Relaxed structures: P63/mmc LiO(0001) on I-42d CuInS2(101)

8 cells of LiO(0001) on 2 of CuInS2(101), with [01-10] along [010]; the film is strained by +2.4% and −0.1% in the plane and +0.0% along its normal. The learned potential PET-MAD placed the film on the substrate, for up to three pairs of terminations. DFT then relaxed up to 6 Å on each side of the interface, with the rest of the substrate held and the rest of the film rigid, and the same atoms of each slab alone.

The interface (20 Cu, 20 In, 80 Li, 80 O and 40 S atoms), relaxed in r2SCAN+rVV10:
240
Lattice="5.4971 0 0 0 12.3887 0 0 0 57.6" pbc="T T F"
S 1.465 2.058 7.082
S 4.213 8.253 7.082
Cu 5.491 0.662 7.719
Cu 2.743 6.857 7.719
Cu 0.31 3.42 8.37
Cu 3.058 9.614 8.37
S 1.242 5.568 8.55
S 3.99 11.762 8.55
In 2.645 1.441 9.13
In 5.393 7.635 9.13
S 4.224 3.237 9.914
S 1.476 9.432 9.914
In 2.75 5.154 10.499
In 0.001 11.348 10.499
S 1.394 0.859 11.238
S 4.143 7.053 11.238
Cu 0.013 2.629 11.72
Cu 2.761 8.823 11.72
S 1.215 4.486 12.332
S 3.963 10.68 12.332
Cu 2.748 0.145 12.948
Cu 0 6.339 12.948
S 4.123 1.927 13.421
S 1.374 8.122 13.421
In 2.748 3.852 14.18
In 0 10.046 14.18
S 4.282 5.705 14.795
S 1.534 11.899 14.795
In 0 1.364 15.411
In 2.748 7.559 15.411
S 1.374 3.289 16.17
S 4.123 9.483 16.17
Cu 0 5.071 16.643
Cu 2.748 11.266 16.643
S 3.963 0.73 17.259
S 1.215 6.925 17.259
Cu 2.748 2.584 17.874
Cu 0 8.778 17.874
S 4.123 4.367 18.347
S 1.374 10.561 18.347
In 0 0.097 19.106
In 2.748 6.291 19.106
S 1.534 1.95 19.722
S 4.282 8.144 19.722
In 0 3.803 20.337
In 2.748 9.998 20.337
S 1.374 5.728 21.096
S 4.123 11.922 21.096
Cu 2.748 1.316 21.569
Cu 0 7.51 21.569
S 3.963 3.17 22.185
S 1.215 9.364 22.185
Cu 2.748 5.023 22.801
Cu 0 11.217 22.801
S 1.374 0.611 23.273
S 4.123 6.806 23.273
In 0 2.536 24.032
In 2.748 8.73 24.032
S 1.534 4.389 24.648
S 4.282 10.584 24.648
In 2.748 0.048 25.264
In 0 6.243 25.264
S 4.144 1.961 26.04
S 1.354 8.162 26.022
Cu 2.738 3.729 26.518
Cu 0.017 9.984 26.517
S 3.957 5.613 27.089
S 1.239 11.834 27.118
Cu 5.488 1.283 27.795
Cu 2.615 7.36 27.809
S 3.916 9.266 28.044
S 1.454 3.007 28.283
In 5.476 4.888 28.92
In 2.897 11.38 28.958
In 0.418 8.8 29.297
S 4.401 0.715 29.739
S 1.519 6.713 29.735
In 2.898 2.572 30.336
S 1.221 10.649 30.575
S 4.143 4.576 30.904
O 1.417 2.037 31.78
Li 0.674 0.311 32.273
Li 0.532 3.637 32.369
Li 0.756 6.638 32.477
Li 0.835 9.713 32.67
O 1.614 5.079 33.216
O 4.571 0.434 33.326
O 1.698 2.011 33.263
O 1.694 8.149 33.264
O 4.572 6.627 33.399
O 4.61 9.734 33.389
O 1.681 11.265 33.363
O 4.518 3.546 33.485
Li 2.787 0.366 33.715
Li 2.723 3.641 33.714
Li 2.775 6.614 33.816
Li 2.83 9.685 33.828
Li 5.316 1.978 33.959
Li 5.329 5.088 34.125
Li 5.332 8.169 34.135
Li 5.345 11.302 34.107
O 1.723 4.997 34.735
O 1.722 8.191 34.785
O 4.524 0.489 34.851
O 4.519 6.621 34.925
O 4.525 9.751 34.913
O 1.734 11.425 34.869
O 4.567 3.468 34.997
Li 3.579 5.088 35.941
Li 0.862 6.674 35.93
Li 3.567 8.179 35.94
Li 0.865 9.739 35.935
Li 3.525 11.271 35.915
Li 0.756 0.293 36.032
Li 3.789 1.984 36.034
Li 0.774 3.703 36.03
O 2.696 0.457 37.094
O 5.468 1.991 37.1
O 2.694 3.532 37.093
O 5.441 5.098 37.112
O 2.692 6.628 37.102
O 5.449 8.188 37.106
O 2.689 9.738 37.103
O 5.435 11.282 37.112
Li 4.518 0.444 37.863
Li 1.769 1.993 37.863
Li 4.518 3.541 37.863
Li 1.769 5.09 37.863
Li 4.518 6.638 37.863
Li 1.769 8.187 37.863
Li 4.518 9.736 37.863
Li 1.769 11.284 37.863
O 2.695 0.442 38.632
O 5.444 1.991 38.632
O 2.695 3.539 38.632
O 5.444 5.088 38.632
O 2.695 6.636 38.632
O 5.444 8.185 38.632
O 2.695 9.734 38.632
O 5.444 11.282 38.632
Li 0.85 0.444 39.753
Li 3.599 1.993 39.753
Li 0.85 3.541 39.753
Li 3.599 5.09 39.753
Li 0.85 6.638 39.753
Li 3.599 8.187 39.753
Li 0.85 9.736 39.753
Li 3.599 11.284 39.753
O 4.5 0.443 40.873
O 1.751 1.992 40.873
O 4.5 3.54 40.873
O 1.751 5.089 40.873
O 4.5 6.638 40.873
O 1.751 8.186 40.873
O 4.5 9.735 40.873
O 1.751 11.283 40.873
Li 2.678 0.444 41.644
Li 5.427 1.992 41.644
Li 2.678 3.541 41.644
Li 5.427 5.09 41.644
Li 2.678 6.638 41.644
Li 5.427 8.187 41.644
Li 2.678 9.735 41.644
Li 5.427 11.284 41.644
O 4.5 0.446 42.415
O 1.751 1.995 42.415
O 4.5 3.543 42.415
O 1.751 5.092 42.415
O 4.5 6.64 42.415
O 1.751 8.189 42.415
O 4.5 9.738 42.415
O 1.751 11.286 42.415
Li 0.849 0.444 43.535
Li 3.598 1.993 43.535
Li 0.849 3.541 43.535
Li 3.598 5.09 43.535
Li 0.849 6.638 43.535
Li 3.598 8.187 43.535
Li 0.849 9.736 43.535
Li 3.598 11.284 43.535
O 2.696 0.445 44.656
O 5.444 1.993 44.656
O 2.696 3.542 44.656
O 5.444 5.09 44.656
O 2.696 6.639 44.656
O 5.444 8.187 44.656
O 2.696 9.736 44.656
O 5.444 11.285 44.656
Li 4.518 0.444 45.427
Li 1.769 1.993 45.427
Li 4.518 3.541 45.427
Li 1.769 5.09 45.427
Li 4.518 6.638 45.427
Li 1.769 8.187 45.427
Li 4.518 9.736 45.427
Li 1.769 11.284 45.427
O 2.695 0.442 46.196
O 5.444 1.991 46.196
O 2.695 3.539 46.196
O 5.444 5.088 46.196
O 2.695 6.636 46.196
O 5.444 8.185 46.196
O 2.695 9.734 46.196
O 5.444 11.282 46.196
Li 0.827 0.444 47.298
Li 3.609 1.991 47.314
Li 0.827 3.541 47.298
Li 3.609 5.088 47.314
Li 0.827 6.638 47.298
Li 3.609 8.185 47.314
Li 0.827 9.735 47.298
Li 3.609 11.283 47.314
O 1.767 1.991 48.329
O 1.767 5.088 48.329
O 1.767 8.185 48.329
O 1.767 11.283 48.329
O 4.46 0.442 48.486
O 4.46 3.539 48.486
O 4.46 6.636 48.486
O 4.46 9.733 48.486
Li 2.569 0.443 49.087
Li 2.569 3.54 49.087
Li 2.569 6.638 49.087
Li 2.569 9.735 49.087
Li 0.042 1.99 49.356
Li 0.042 5.087 49.356
Li 0.042 8.184 49.356
Li 0.042 11.281 49.356
O 1.831 1.992 49.856
O 1.831 5.089 49.856
O 1.831 8.186 49.856
O 1.831 11.283 49.856
O 4.431 0.442 50.012
O 4.431 3.539 50.012
O 4.431 6.636 50.012
O 4.431 9.733 50.012
Li 3.529 1.99 50.565
Li 3.529 5.087 50.565
Li 3.529 8.184 50.565
Li 3.529 11.282 50.565

The strained slab of P63/mmc LiO(0001) alone (80 Li and 80 O atoms), relaxed in r2SCAN+rVV10:
160
Lattice="5.4971 0 0 0 12.3887 0 0 0 32" pbc="T T F"
Li 0.814 0.444 7.052
Li 0.814 3.541 7.052
Li 0.814 6.638 7.052
Li 0.814 9.735 7.052
O 1.726 1.992 7.593
O 1.726 5.09 7.593
O 1.726 8.187 7.593
O 1.726 11.284 7.593
O 4.611 0.444 7.775
O 4.611 3.541 7.775
O 4.611 6.638 7.774
O 4.611 9.735 7.775
Li 2.823 0.444 8.273
Li 2.823 3.542 8.274
Li 2.823 6.639 8.274
Li 2.823 9.736 8.274
Li 5.333 1.992 8.555
Li 5.333 5.09 8.554
Li 5.333 8.187 8.555
Li 5.333 11.284 8.555
O 1.726 1.993 9.118
O 1.726 5.09 9.118
O 1.726 8.188 9.118
O 1.726 11.285 9.118
O 4.522 0.444 9.297
O 4.522 3.541 9.297
O 4.522 6.638 9.297
O 4.522 9.736 9.297
Li 0.871 0.445 10.325
Li 3.582 1.994 10.344
Li 0.871 3.542 10.325
Li 3.582 5.091 10.344
Li 0.871 6.639 10.325
Li 3.582 8.188 10.344
Li 0.871 9.736 10.325
Li 3.582 11.285 10.344
O 2.707 0.445 11.452
O 5.463 1.994 11.456
O 2.707 3.542 11.452
O 5.463 5.091 11.456
O 2.707 6.639 11.452
O 5.463 8.188 11.456
O 2.707 9.737 11.452
O 5.463 11.285 11.456
Li 4.534 0.446 12.213
Li 1.786 1.994 12.213
Li 4.534 3.543 12.213
Li 1.786 5.091 12.213
Li 4.534 6.64 12.213
Li 1.786 8.188 12.213
Li 4.534 9.737 12.213
Li 1.786 11.286 12.213
O 2.712 0.444 12.983
O 5.46 1.992 12.983
O 2.712 3.541 12.983
O 5.46 5.089 12.983
O 2.712 6.638 12.983
O 5.46 8.187 12.983
O 2.712 9.735 12.983
O 5.46 11.284 12.983
Li 0.867 0.446 14.104
Li 3.615 1.994 14.104
Li 0.867 3.543 14.104
Li 3.615 5.091 14.104
Li 0.867 6.64 14.104
Li 3.615 8.189 14.104
Li 0.867 9.737 14.104
Li 3.615 11.286 14.104
O 4.517 0.445 15.224
O 1.768 1.993 15.224
O 4.517 3.542 15.224
O 1.768 5.09 15.224
O 4.517 6.639 15.224
O 1.768 8.188 15.224
O 4.517 9.736 15.224
O 1.768 11.285 15.224
Li 2.695 0.445 15.994
Li 5.444 1.994 15.994
Li 2.695 3.543 15.994
Li 5.444 5.091 15.994
Li 2.695 6.64 15.994
Li 5.444 8.188 15.994
Li 2.695 9.737 15.994
Li 5.444 11.286 15.994
O 4.516 0.448 16.765
O 1.768 1.996 16.765
O 4.516 3.545 16.765
O 1.768 5.093 16.765
O 4.516 6.642 16.765
O 1.768 8.191 16.765
O 4.516 9.739 16.765
O 1.768 11.288 16.765
Li 0.866 0.446 17.886
Li 3.614 1.994 17.886
Li 0.866 3.543 17.886
Li 3.614 5.091 17.886
Li 0.866 6.64 17.886
Li 3.614 8.189 17.886
Li 0.866 9.737 17.886
Li 3.614 11.286 17.886
O 2.712 0.446 19.007
O 5.461 1.995 19.007
O 2.712 3.543 19.007
O 5.461 5.092 19.007
O 2.712 6.64 19.007
O 5.461 8.189 19.007
O 2.712 9.738 19.007
O 5.461 11.286 19.007
Li 4.534 0.446 19.778
Li 1.786 1.994 19.778
Li 4.534 3.543 19.778
Li 1.786 5.091 19.778
Li 4.534 6.64 19.778
Li 1.786 8.188 19.778
Li 4.534 9.737 19.778
Li 1.786 11.286 19.778
O 2.712 0.444 20.547
O 5.46 1.992 20.547
O 2.712 3.541 20.547
O 5.46 5.089 20.547
O 2.712 6.638 20.547
O 5.46 8.187 20.547
O 2.712 9.735 20.547
O 5.46 11.284 20.547
Li 0.844 0.445 21.649
Li 0.844 3.542 21.649
Li 0.844 6.639 21.649
Li 0.844 9.736 21.649
Li 3.625 1.993 21.664
Li 3.625 5.09 21.664
Li 3.625 8.187 21.664
Li 3.625 11.284 21.664
O 1.784 1.993 22.679
O 1.784 5.09 22.679
O 1.784 8.187 22.679
O 1.784 11.284 22.679
O 4.477 0.443 22.836
O 4.477 3.54 22.836
O 4.477 6.637 22.836
O 4.477 9.735 22.836
Li 2.586 0.445 23.438
Li 2.586 3.542 23.438
Li 2.586 6.639 23.438
Li 2.586 9.736 23.438
Li 0.058 1.992 23.706
Li 0.058 5.089 23.706
Li 0.058 8.186 23.706
Li 0.058 11.283 23.706
O 1.847 1.993 24.207
O 1.847 5.09 24.207
O 1.847 8.188 24.207
O 1.847 11.285 24.207
O 4.448 0.443 24.363
O 4.448 3.54 24.363
O 4.448 6.638 24.363
O 4.448 9.735 24.363
Li 3.546 1.992 24.915
Li 3.546 5.089 24.915
Li 3.546 8.186 24.915
Li 3.546 11.283 24.915

The interface (20 Cu, 20 In, 80 Li, 80 O and 40 S atoms), relaxed in r2SCAN+rVV10:
240
Lattice="5.4971 0 0 0 12.3887 0 0 0 57.6" pbc="T T F"
S 1.353 5.666 7.014
S 4.101 11.86 7.014
S 4.359 3.288 8.215
S 1.611 9.483 8.215
In 3.139 1.217 8.298
In 0.39 7.411 8.298
In 2.766 5.019 8.879
In 0.017 11.214 8.879
S 1.266 0.827 9.796
S 4.014 7.021 9.796
Cu 5.394 2.672 10.154
Cu 2.646 8.867 10.154
S 1.237 4.461 10.798
S 3.985 10.655 10.798
Cu 2.767 0.115 11.4
Cu 0.018 6.309 11.4
S 4.109 1.922 11.91
S 1.361 8.117 11.91
In 2.748 3.852 12.658
In 0 10.046 12.658
S 4.282 5.705 13.274
S 1.534 11.899 13.274
In 0 1.364 13.889
In 2.748 7.559 13.889
S 1.374 3.289 14.648
S 4.123 9.483 14.648
Cu 0 5.071 15.121
Cu 2.748 11.266 15.121
S 3.963 0.73 15.737
S 1.215 6.925 15.737
Cu 2.748 2.584 16.352
Cu 0 8.778 16.352
S 4.123 4.367 16.825
S 1.374 10.561 16.825
In 0 0.097 17.584
In 2.748 6.291 17.584
S 1.534 1.95 18.2
S 4.282 8.144 18.2
In 0 3.803 18.816
In 2.748 9.998 18.816
S 1.374 5.728 19.574
S 4.123 11.922 19.574
Cu 2.748 1.316 20.047
Cu 0 7.51 20.047
S 3.963 3.17 20.663
S 1.215 9.364 20.663
Cu 2.748 5.023 21.279
Cu 0 11.217 21.279
S 1.374 0.611 21.752
S 4.123 6.806 21.752
In 0 2.536 22.51
In 2.748 8.73 22.51
S 1.534 4.389 23.126
S 4.282 10.584 23.126
In 2.748 0.048 23.742
In 0 6.243 23.742
S 4.123 1.972 24.501
S 1.374 8.167 24.501
Cu 2.748 3.755 24.974
Cu 0 9.95 24.974
S 3.963 5.609 25.589
S 1.215 11.803 25.589
Cu 0.01 1.277 26.196
Cu 2.753 7.463 26.19
S 4.12 9.248 26.65
S 1.395 3.047 26.695
In 5.475 4.932 27.445
In 2.767 11.179 27.412
S 1.484 6.842 28.007
S 4.272 0.673 28.055
In 5.41 8.667 28.699
In 2.677 2.481 28.759
S 1.277 10.687 29.386
S 4.059 4.48 29.491
Cu 3.089 6.593 29.499
Cu 0.332 0.413 29.602
Cu 2.769 9.335 30.097
Cu 0.001 3.3 30.591
S 1.525 1.811 30.812
S 4.261 7.982 30.758
Li 2.756 0.406 32.635
Li 2.751 3.452 32.621
Li 2.807 6.623 32.685
Li 2.831 9.66 32.759
O 3.677 5.021 33.217
O 3.672 1.939 33.306
O 3.694 11.246 33.261
O 1.058 3.471 33.426
O 1.092 6.589 33.437
O 1.104 9.679 33.45
O 1.074 0.393 33.472
O 3.703 8.132 33.453
Li 4.776 0.391 33.942
Li 4.76 3.488 33.957
Li 4.801 6.559 33.952
Li 4.817 9.704 33.967
Li 1.834 1.939 34.217
Li 1.825 5.029 34.173
Li 1.834 11.238 34.211
Li 1.83 8.127 34.254
O 3.709 5.033 34.745
O 3.73 1.944 34.827
O 3.72 11.23 34.787
O 1.014 0.39 34.991
O 0.997 3.496 34.95
O 1.009 6.575 34.959
O 3.706 8.128 34.967
O 1.015 9.684 34.971
Li 2.859 0.391 36.002
Li 0.063 1.934 36.016
Li 2.855 3.487 35.996
Li 0.084 5.037 36.022
Li 2.852 6.59 36.009
Li 0.03 8.131 36.026
Li 2.857 9.674 36.018
Li 0.075 11.237 36.027
O 4.685 0.391 37.149
O 4.687 3.488 37.147
O 1.944 1.94 37.153
O 1.944 5.035 37.151
O 4.686 6.579 37.15
O 1.939 8.132 37.158
O 4.685 9.686 37.152
O 1.944 11.231 37.154
Li 1.013 0.39 37.91
Li 3.762 1.939 37.91
Li 1.013 3.488 37.91
Li 3.762 5.036 37.91
Li 1.013 6.585 37.91
Li 3.762 8.133 37.91
Li 1.013 9.682 37.91
Li 3.762 11.23 37.91
O 4.688 0.388 38.679
O 1.939 1.937 38.679
O 4.688 3.486 38.679
O 1.939 5.034 38.679
O 4.688 6.583 38.679
O 1.939 8.131 38.679
O 4.688 9.68 38.679
O 1.939 11.229 38.679
Li 2.842 0.39 39.8
Li 0.094 1.939 39.8
Li 2.842 3.488 39.8
Li 0.094 5.036 39.8
Li 2.842 6.585 39.8
Li 0.094 8.133 39.8
Li 2.842 9.682 39.8
Li 0.094 11.231 39.8
O 0.995 0.39 40.921
O 3.744 1.938 40.921
O 0.995 3.487 40.921
O 3.744 5.035 40.921
O 0.995 6.584 40.921
O 3.744 8.133 40.921
O 0.995 9.681 40.921
O 3.744 11.23 40.921
Li 4.671 0.39 41.691
Li 1.922 1.939 41.691
Li 4.671 3.487 41.691
Li 1.922 5.036 41.691
Li 4.671 6.585 41.691
Li 1.922 8.133 41.691
Li 4.671 9.682 41.691
Li 1.922 11.23 41.691
O 0.995 0.392 42.462
O 3.744 1.941 42.462
O 0.995 3.49 42.462
O 3.744 5.038 42.462
O 0.995 6.587 42.462
O 3.744 8.135 42.462
O 0.995 9.684 42.462
O 3.744 11.232 42.462
Li 2.841 0.39 43.583
Li 0.093 1.939 43.583
Li 2.841 3.488 43.583
Li 0.093 5.036 43.583
Li 2.841 6.585 43.583
Li 0.093 8.133 43.583
Li 2.841 9.682 43.583
Li 0.093 11.23 43.583
O 4.688 0.391 44.703
O 1.94 1.939 44.703
O 4.688 3.488 44.703
O 1.94 5.037 44.703
O 4.688 6.585 44.703
O 1.94 8.134 44.703
O 4.688 9.682 44.703
O 1.94 11.231 44.703
Li 1.013 0.39 45.474
Li 3.762 1.939 45.474
Li 1.013 3.488 45.474
Li 3.762 5.036 45.474
Li 1.013 6.585 45.474
Li 3.762 8.133 45.474
Li 1.013 9.682 45.474
Li 3.762 11.23 45.474
O 4.688 0.388 46.244
O 1.939 1.937 46.244
O 4.688 3.486 46.244
O 1.939 5.034 46.244
O 4.688 6.583 46.244
O 1.939 8.131 46.244
O 4.688 9.68 46.244
O 1.939 11.229 46.244
Li 2.82 0.39 47.346
Li 2.82 3.487 47.346
Li 2.82 6.584 47.346
Li 2.82 9.681 47.346
Li 0.104 1.937 47.361
Li 0.104 5.035 47.361
Li 0.104 8.132 47.361
Li 0.104 11.229 47.361
O 3.759 1.937 48.376
O 3.759 5.035 48.376
O 3.759 8.132 48.376
O 3.759 11.229 48.376
O 0.956 0.388 48.533
O 0.956 3.485 48.533
O 0.956 6.582 48.533
O 0.956 9.679 48.533
Li 4.561 0.39 49.134
Li 4.561 3.487 49.134
Li 4.561 6.584 49.134
Li 4.561 9.681 49.134
Li 2.034 1.936 49.403
Li 2.034 5.034 49.403
Li 2.034 8.131 49.403
Li 2.034 11.228 49.403
O 3.823 1.938 49.903
O 3.823 5.035 49.903
O 3.823 8.132 49.903
O 3.823 11.229 49.903
O 0.927 0.388 50.059
O 0.927 3.485 50.059
O 0.927 6.582 50.059
O 0.927 9.68 50.059
Li 0.025 1.936 50.612
Li 0.025 5.034 50.612
Li 0.025 8.131 50.612
Li 0.025 11.228 50.612
